Relaxed crystal structures

FeO(OH) (Pmn21), relaxed in PBE:
{"group": "Pmn2_1", "cell": {"a": 2.996, "b": 4.527, "c": 4.975}, "sites": [["Fe", "2a", 0, 0.2118, 0], ["O", "2a", 0, 0.0034, 0.3295], ["O", "2a", 0, 0.5013, 0.645], ["H", "2a", 0, 0.3332, 0.516]]}

Mn(OH)2 (P-3m1), relaxed in PBE:
{"group": "P-3m1", "cell": {"a": 3.348, "c": 4.826}, "sites": [["Mn", "1a", 0, 0, 0], ["O", "2d", "1/3", "2/3", 0.2219], ["H", "2d", "1/3", "2/3", 0.4235]]}

Mn(OH)2 (P212121), relaxed in PBE:
{"group": "P2_12_12_1", "cell": {"a": 4.993, "b": 5.19, "c": 8.839}, "sites": [["Mn", "4a", 0.0732, 0.6428, 0.6233], ["O", "4a", 0.109, 0.1162, 0.0833], ["O", "4a", 0.1856, 0.3088, 0.7244], ["H", "4a", -0.037, 0.1406, 0.1593], ["H", "4a", 0.2611, 0.1702, 0.6586]]}

BeMn(OH)4 (P21), relaxed in PBE:
{"group": "P2_1", "cell": {"a": 5.013, "b": 8.022, "c": 4.769, "beta": 90.18}, "sites": [["Mn", "2a", 0.6487, 0.623, 0.8156], ["Be", "2a", 0.1574, 0.8727, 0.6864], ["O", "2a", 0.2923, 0.7337, 0.903], ["O", "2a", 0.8697, 0.7923, 0.5857], ["O", "2a", 0.8769, 0.5557, 0.1571], ["O", "2a", 0.6404, 0.4062, 0.5829], ["H", "2a", 0.1591, 0.656, 0.9825], ["H", "2a", 0.7291, 0.8674, 0.5157], ["H", "2a", 0.8801, 0.6444, 0.3024], ["H", "2a", 0.6627, 0.3251, 0.7369]]}

MnSiO2(OH)2 (P21), relaxed in PBE:
{"group": "P2_1", "cell": {"a": 4.822, "b": 7.973, "c": 5.483, "beta": 86.35}, "sites": [["Mn", "2a", 0.6814, 0.626, 0.734], ["Si", "2a", 0.1457, 0.9003, 0.7775], ["O", "2a", 0.2979, 0.7218, 0.867], ["O", "2a", 0.8615, 0.8524, 0.6516], ["O", "2a", 0.8993, 0.5292, -0.0037], ["O", "2a", 0.6147, 0.4764, 0.4316], ["H", "2a", 0.1523, 0.6369, 0.9406], ["H", "2a", 0.4127, 0.4422, 0.4019]]}

BeMn(OH)4 (P21), relaxed in PBE:
{"group": "P2_1", "cell": {"a": 8.223, "b": 4.595, "c": 5.053, "beta": 92.75}, "sites": [["Mn", "2a", 0.6381, 0.074, 0.394], ["Be", "2a", 0.8925, 0.9434, 0.9185], ["O", "2a", 0.592, 0.4102, 0.6415], ["O", "2a", 0.0584, 0.1476, 0.9035], ["O", "2a", 0.7479, 0.1346, 0.0503], ["O", "2a", 0.816, 0.8469, 0.6176], ["H", "2a", 0.6763, 0.2272, 0.9098], ["H", "2a", 0.6778, 0.5642, 0.6411], ["H", "2a", 0.8923, 0.7733, 0.4901], ["H", "2a", 0.1457, 1.0007, 0.913]]}

Cr(OH)3 (P31m), relaxed in PBE:
{"group": "P31m", "cell": {"a": 5.391, "c": 4.664}, "sites": [["Cr", "2b", "1/3", "2/3", 0], ["O", "3c", 0.3723, 0, 0.2236], ["O", "3c", 0.6088, 0, 0.7522], ["H", "3c", 0.4553, 0, 0.4137], ["H", "3c", 0.7693, 0, 0.6582]]}

MnH2BO3(OH) (P21), relaxed in PBE:
{"group": "P2_1", "cell": {"a": 7.402, "b": 5.063, "c": 5.345, "beta": 110.02}, "sites": [["Mn", "2a", 0.1612, 0.072, 0.9687], ["B", "2a", 0.3122, 0.8929, 0.5376], ["O", "2a", 0.1086, 0.3986, 0.1613], ["O", "2a", 0.3818, 0.7168, 0.7453], ["O", "2a", 0.2111, 0.1037, 0.6055], ["O", "2a", 0.3277, 0.8704, 0.2941], ["H", "2a", 0.2063, 0.5403, 0.1958], ["H", "2a", 0.4586, 0.5715, 0.7102], ["H", "2a", 0.1645, 0.2361, 0.4561]]}

MnH2BO3(OH) (P21), relaxed in PBE:
{"group": "P2_1", "cell": {"a": 8.774, "b": 4.865, "c": 4.506, "beta": 88.37}, "sites": [["Mn", "2a", -0.001, 0, 0.2835], ["B", "2a", 0.2734, 0.2456, -0.006], ["O", "2a", 0.1161, 0.2527, -0.0049], ["O", "2a", 0.3544, 0.4355, 0.1551], ["O", "2a", 0.3454, 0.044, 0.8288], ["O", "2a", 0.1491, 0.7482, 0.4862], ["H", "2a", 0.2832, 0.5592, 0.2691], ["H", "2a", 0.2209, 0.8495, 0.6138], ["H", "2a", 0.4578, 0.0206, 0.8417]]}
